Relaxed structures from a DFT study of CH2NH2 adsorbed on Al/Co-terminated CoAl(110)

They can include metastable forms and reference structures, such as a clean host or a free molecule. Learned potentials proposed many of the starting structures, and made any amorphous part.

A slab (Al32CCo32H4N), relaxed in rev-vdW-DF2 with the first 32 atoms held:
70
Lattice="9.8332 0 0 -3.2777 9.2708 0 0 0 22.5" pbc="T T F"
Al 0 0 6
Co 2.458 0 6
Al 4.917 0 6
Co 7.375 0 6
Co -0.819 2.318 6
Al 1.639 2.318 6
Co 4.097 2.318 6
Al 6.555 2.318 6
Al -1.639 4.635 6
Co 0.819 4.635 6
Al 3.278 4.635 6
Co 5.736 4.635 6
Co -2.458 6.953 6
Al 0 6.953 6
Co 2.458 6.953 6
Al 4.917 6.953 6
Co 0.819 1.159 8.007
Al 3.278 1.159 8.007
Co 5.736 1.159 8.007
Al 8.194 1.159 8.007
Al 0 3.477 8.007
Co 2.458 3.477 8.007
Al 4.917 3.477 8.007
Co 7.375 3.477 8.007
Co -0.819 5.794 8.007
Al 1.639 5.794 8.007
Co 4.097 5.794 8.007
Al 6.555 5.794 8.007
Al -1.639 8.112 8.007
Co 0.819 8.112 8.007
Al 3.278 8.112 8.007
Co 5.736 8.112 8.007
Co 2.443 0.013 9.999
Al 4.916 0 10.003
Al 9.832 -0.001 10.049
Co -0.802 2.308 9.999
Co 4.091 2.321 9.994
Al 6.545 2.325 10.018
Al -1.639 4.635 10.003
Co 0.825 4.63 9.994
Al 3.28 4.638 10.012
Co 5.734 4.642 9.998
Al 0.01 6.946 10.018
Co 2.465 6.954 9.998
Co 7.362 6.956 9.989
Co 4.105 9.258 9.99
Al 1.639 2.317 10.056
Al 4.919 6.956 10.054
Co 5.705 1.134 11.933
Co 7.391 3.511 11.937
Co -0.834 5.758 11.932
Co 0.844 8.138 11.937
Al 8.107 1.204 12.025
Co 2.484 3.514 11.954
Co 4.079 5.769 11.956
Al -1.569 8.045 12.025
Co 0.78 1.106 12.101
Al 3.269 1.173 12.104
Al 0.016 3.474 12.104
Al 4.941 3.465 12.141
Al 1.618 5.814 12.141
Al 6.537 5.813 12.129
Al 3.3 8.101 12.13
Co 5.797 8.2 12.105
N 0.485 0.692 14.049
C 6.206 8.712 14.016
H 1.368 0.548 14.549
H 0 1.457 14.528
H 6.751 7.914 14.541
H 5.271 8.894 14.566

A slab (Al32CCo32H4N), relaxed in rev-vdW-DF2 with the first 32 atoms held:
70
Lattice="9.8332 0 0 -3.2777 9.2708 0 0 0 22.5" pbc="T T F"
Al 0 0 6
Co 2.458 0 6
Al 4.917 0 6
Co 7.375 0 6
Co -0.819 2.318 6
Al 1.639 2.318 6
Co 4.097 2.318 6
Al 6.555 2.318 6
Al -1.639 4.635 6
Co 0.819 4.635 6
Al 3.278 4.635 6
Co 5.736 4.635 6
Co -2.458 6.953 6
Al 0 6.953 6
Co 2.458 6.953 6
Al 4.917 6.953 6
Co 0.819 1.159 8.007
Al 3.278 1.159 8.007
Co 5.736 1.159 8.007
Al 8.194 1.159 8.007
Al 0 3.477 8.007
Co 2.458 3.477 8.007
Al 4.917 3.477 8.007
Co 7.375 3.477 8.007
Co -0.819 5.794 8.007
Al 1.639 5.794 8.007
Co 4.097 5.794 8.007
Al 6.555 5.794 8.007
Al -1.639 8.112 8.007
Co 0.819 8.112 8.007
Al 3.278 8.112 8.007
Co 5.736 8.112 8.007
Co 2.447 0.002 9.997
Al 4.902 0.01 10.02
Co 7.381 0.002 9.988
Co -0.816 2.306 9.996
Al 1.635 2.316 10.012
Co 4.089 2.327 9.996
Al 6.549 2.315 9.985
Al -1.625 4.625 10.025
Co 0.832 4.633 9.994
Al 3.285 4.643 10.05
Co 5.742 4.655 10.031
Co 2.465 6.948 9.997
Co 7.366 6.94 10.019
Al 0.001 6.958 9.985
Al 4.918 6.957 10.018
Al 6.549 9.259 10.047
Co 5.747 1.216 11.932
Co 7.356 3.392 11.911
Co -0.748 5.838 11.908
Co 0.768 8.081 11.931
Co 0.826 1.181 11.956
Co 2.431 3.45 11.951
Co 4.13 5.901 12.038
Al 3.172 8.195 12.042
Al 3.294 1.142 12.134
Al 8.21 1.112 12.144
Al -0.031 3.494 12.128
Al 4.887 3.501 12.104
Al 1.671 5.79 12.134
Co 5.625 8.001 12.05
Al -1.686 8.129 12.108
Al 6.699 5.701 12.217
H 4.231 6.126 13.737
C 5.132 6.889 13.676
N 6.304 6.074 14.168
H 4.808 7.617 14.438
H 7.01 6.669 14.615
H 6.043 5.315 14.812

A slab (Al32CCo32H4N), relaxed in rev-vdW-DF2 with the first 32 atoms held:
70
Lattice="9.8332 0 0 -3.2777 9.2708 0 0 0 22.5" pbc="T T F"
Al 0 0 6
Co 2.458 0 6
Al 4.917 0 6
Co 7.375 0 6
Co -0.819 2.318 6
Al 1.639 2.318 6
Co 4.097 2.318 6
Al 6.555 2.318 6
Al -1.639 4.635 6
Co 0.819 4.635 6
Al 3.278 4.635 6
Co 5.736 4.635 6
Co -2.458 6.953 6
Al 0 6.953 6
Co 2.458 6.953 6
Al 4.917 6.953 6
Co 0.819 1.159 8.007
Al 3.278 1.159 8.007
Co 5.736 1.159 8.007
Al 8.194 1.159 8.007
Al 0 3.477 8.007
Co 2.458 3.477 8.007
Al 4.917 3.477 8.007
Co 7.375 3.477 8.007
Co -0.819 5.794 8.007
Al 1.639 5.794 8.007
Co 4.097 5.794 8.007
Al 6.555 5.794 8.007
Al -1.639 8.112 8.007
Co 0.819 8.112 8.007
Al 3.278 8.112 8.007
Co 5.736 8.112 8.007
Al -0.001 0 10.003
Al 4.916 -0.001 10.049
Co 7.36 0.013 9.999
Al 1.629 2.325 10.018
Co 4.114 2.308 9.999
Co 9.007 2.321 9.994
Al -1.637 4.638 10.012
Co 0.818 4.641 9.998
Al 3.278 4.635 10.003
Co 5.741 4.63 9.994
Al 4.927 6.946 10.018
Co -2.452 6.954 9.998
Co 2.445 6.956 9.99
Co -0.812 9.259 9.99
Al 6.555 2.317 10.056
Al 0.002 6.956 10.054
Co 0.79 1.133 11.933
Co 2.475 3.51 11.937
Co 4.083 5.757 11.933
Co 5.763 8.138 11.937
Al 3.191 1.204 12.025
Co 7.401 3.513 11.953
Co -0.837 5.769 11.957
Al 3.349 8.045 12.024
Co 5.698 1.105 12.101
Al 8.187 1.173 12.104
Al 0.025 3.464 12.141
Al 4.933 3.473 12.104
Al 1.621 5.812 12.129
Al 6.536 5.814 12.141
Al -1.616 8.101 12.129
Co 0.882 8.199 12.104
N 5.407 0.689 14.048
C 1.254 8.737 14.016
H 6.291 0.508 14.535
H 4.956 1.466 14.541
H 1.761 7.925 14.557
H 0.318 8.96 14.551

A slab (Al32CCo32H4N), relaxed in rev-vdW-DF2 with the first 32 atoms held:
70
Lattice="9.8332 0 0 -3.2777 9.2708 0 0 0 22.5" pbc="T T F"
Al 0 0 6
Co 2.458 0 6
Al 4.917 0 6
Co 7.375 0 6
Co -0.819 2.318 6
Al 1.639 2.318 6
Co 4.097 2.318 6
Al 6.555 2.318 6
Al -1.639 4.635 6
Co 0.819 4.635 6
Al 3.278 4.635 6
Co 5.736 4.635 6
Co -2.458 6.953 6
Al 0 6.953 6
Co 2.458 6.953 6
Al 4.917 6.953 6
Co 0.819 1.159 8.007
Al 3.278 1.159 8.007
Co 5.736 1.159 8.007
Al 8.194 1.159 8.007
Al 0 3.477 8.007
Co 2.458 3.477 8.007
Al 4.917 3.477 8.007
Co 7.375 3.477 8.007
Co -0.819 5.794 8.007
Al 1.639 5.794 8.007
Co 4.097 5.794 8.007
Al 6.555 5.794 8.007
Al -1.639 8.112 8.007
Co 0.819 8.112 8.007
Al 3.278 8.112 8.007
Co 5.736 8.112 8.007
Al 4.918 0.002 10.03
Co 7.375 0.006 9.992
Co -0.818 2.313 9.997
Al 1.637 2.316 10.01
Co 4.1 2.318 9.992
Al 6.558 2.325 10.012
Co 0.822 4.646 10.022
Al 3.277 4.633 10.013
Co 5.736 4.636 9.991
Al 8.189 4.626 10
Co 2.444 6.946 10.022
Al 4.919 6.957 10.004
Co 7.372 6.952 9.992
Al -3.275 9.269 10.017
Co -0.801 9.261 10.002
Al 0.005 6.958 10.056
Co 0.821 1.152 11.935
Co 5.748 1.198 11.93
Co 2.449 3.473 11.926
Co 7.371 3.485 11.942
Co -0.871 5.751 11.911
Co 4.093 5.812 11.909
Co 5.724 8.113 11.943
Al 3.27 1.184 12.114
Al 8.198 1.165 12.143
Al -0.005 3.456 12.129
Al 4.908 3.5 12.133
Al 6.533 5.794 12.146
Al -1.653 8.101 12.105
Al 3.28 8.122 12.068
Co 0.816 8.166 12.058
Al 1.646 5.781 12.281
C 1.298 7.801 13.988
N 1.376 6.311 14.225
H 2.22 8.242 14.399
H 0.459 5.95 14.518
H 0.472 8.232 14.574
H 2.066 6.043 14.937

A slab (Al32CCo32H4N), relaxed in rev-vdW-DF2 with the first 32 atoms held:
70
Lattice="9.8332 0 0 -3.2777 9.2708 0 0 0 22.5" pbc="T T F"
Al 0 0 6
Co 2.458 0 6
Al 4.917 0 6
Co 7.375 0 6
Co -0.819 2.318 6
Al 1.639 2.318 6
Co 4.097 2.318 6
Al 6.555 2.318 6
Al -1.639 4.635 6
Co 0.819 4.635 6
Al 3.278 4.635 6
Co 5.736 4.635 6
Co -2.458 6.953 6
Al 0 6.953 6
Co 2.458 6.953 6
Al 4.917 6.953 6
Co 0.819 1.159 8.007
Al 3.278 1.159 8.007
Co 5.736 1.159 8.007
Al 8.194 1.159 8.007
Al 0 3.477 8.007
Co 2.458 3.477 8.007
Al 4.917 3.477 8.007
Co 7.375 3.477 8.007
Co -0.819 5.794 8.007
Al 1.639 5.794 8.007
Co 4.097 5.794 8.007
Al 6.555 5.794 8.007
Al -1.639 8.112 8.007
Co 0.819 8.112 8.007
Al 3.278 8.112 8.007
Co 5.736 8.112 8.007
Al 0 0.001 10.003
Co 7.37 0.005 9.994
Al 1.649 2.311 10.018
Co 4.104 2.315 9.994
Co 8.997 2.328 9.999
Al -1.638 4.636 10.049
Co 0.813 4.647 9.989
Al 3.279 4.636 10.003
Co 5.751 4.623 9.999
Co -2.444 6.95 9.99
Co 2.452 6.953 9.998
Al 4.907 6.96 10.018
Co -0.818 9.265 9.998
Al 1.637 9.268 10.012
Al 6.556 2.318 10.056
Al -0.002 6.95 10.054
Co 0.803 1.126 11.937
Co 2.488 3.502 11.932
Co 4.07 5.768 11.937
Co 5.749 8.149 11.933
Co 5.71 1.122 11.953
Al 0.087 3.433 12.024
Al 6.483 5.861 12.025
Co 0.837 8.137 11.957
Al 3.253 1.171 12.141
Al 8.178 1.162 12.104
Al 4.924 3.462 12.104
Co 7.412 3.531 12.101
Co -0.882 5.707 12.105
Al 1.615 5.805 12.129
Al -1.621 8.095 12.13
Al 3.297 8.093 12.14
N 7.706 3.944 14.048
C -1.234 5.154 14.015
H 8.145 3.162 14.544
H 6.824 4.139 14.533
H -0.299 4.913 14.544
H -1.724 5.972 14.563
